Relaxed crystal structures

YRh3O6 (C2/m), relaxed in r2SCAN:
{"group": "C2/m", "cell": {"a": 5.336, "b": 9.212, "c": 5.345, "beta": 109.26}, "sites": [["Y", "2b", 0, 0.5, 0], ["Rh", "2c", 0, 0, 0.5], ["Rh", "4h", 0, 0.3318, 0.5], ["O", "4i", 0.2696, 0, 0.2971], ["O", "8j", 0.2628, 0.3353, 0.2937]]}

YRh3O6 (P212121), relaxed in r2SCAN:
{"group": "P2_12_12_1", "cell": {"a": 9.043, "b": 9.171, "c": 10.807}, "sites": [["Y", "4a", 0.765, 0.2746, 0.9112], ["Y", "4a", 0.7658, 0.8928, 0.9102], ["Rh", "4a", 0.409, 0.2511, 0.3478], ["Rh", "4a", 0.4069, 0.5815, 0.349], ["Rh", "4a", 0.4094, 0.9182, 0.3479], ["Rh", "4a", 0.4468, 0.2498, 0.8638], ["Rh", "4a", 0.4543, 0.5825, 0.8676], ["Rh", "4a", 0.4428, 0.9166, 0.8705], ["O", "4a", 0.1926, 0.2533, 0.416], ["O", "4a", 0.1932, 0.5844, 0.4234], ["O", "4a", 0.1968, 0.9142, 0.4168], ["O", "4a", 0.1171, 0.2488, 0.7254], ["O", "4a", 0.1237, 0.5835, 0.7159], ["O", "4a", 0.1137, 0.917, 0.7225], ["O", "4a", 0.5395, 0.2487, 0.0367], ["O", "4a", 0.5183, 0.5858, 0.0459], ["O", "4a", 0.558, 0.9159, 0.0332], ["O", "4a", 0.4137, 0.253, 0.6775], ["O", "4a", 0.4107, 0.5826, 0.6771], ["O", "4a", 0.408, 0.9128, 0.6801]]}

YRhO3 (Cmcm), relaxed in r2SCAN:
{"group": "Cmcm", "cell": {"a": 3.191, "b": 9.586, "c": 7.288}, "sites": [["Y", "4c", 0, 0.247, 0.25], ["Rh", "4a", 0, 0, 0], ["O", "4c", 0, 0.909, 0.25], ["O", "8f", 0, 0.6352, 0.0507]]}
